Relaxed structures: PtSeTe on MoSSe

In the stack, the two sheets are strained by up to about 3% to share a cell.

The stack (Mo4Pt3S4Se7Te3), relaxed in r2SCAN+rVV10:
21
Lattice="6.5595 0 0 -3.2798 5.6807 0 0 0 23.6528" pbc="T T F"
S 0.001 1.893 7.013
S 3.28 1.894 7.014
S -1.64 4.734 7.014
S 1.639 4.735 7.013
Mo 3.278 0.001 8.523
Mo -1.639 2.84 8.523
Mo 1.641 2.841 8.522
Mo 3.279 5.68 8.522
Se 0.005 1.893 10.197
Se 3.281 1.894 10.207
Se -1.642 4.731 10.203
Se 1.635 4.737 10.201
Te 2.5 0.173 13.898
Te -0.79 2.065 13.903
Te 2.499 3.952 13.9
Pt 0.311 0.17 15.342
Pt 3.589 2.063 15.349
Pt 0.31 3.957 15.344
Se 4.684 0.169 16.675
Se 1.402 2.064 16.675
Se -1.875 3.958 16.675
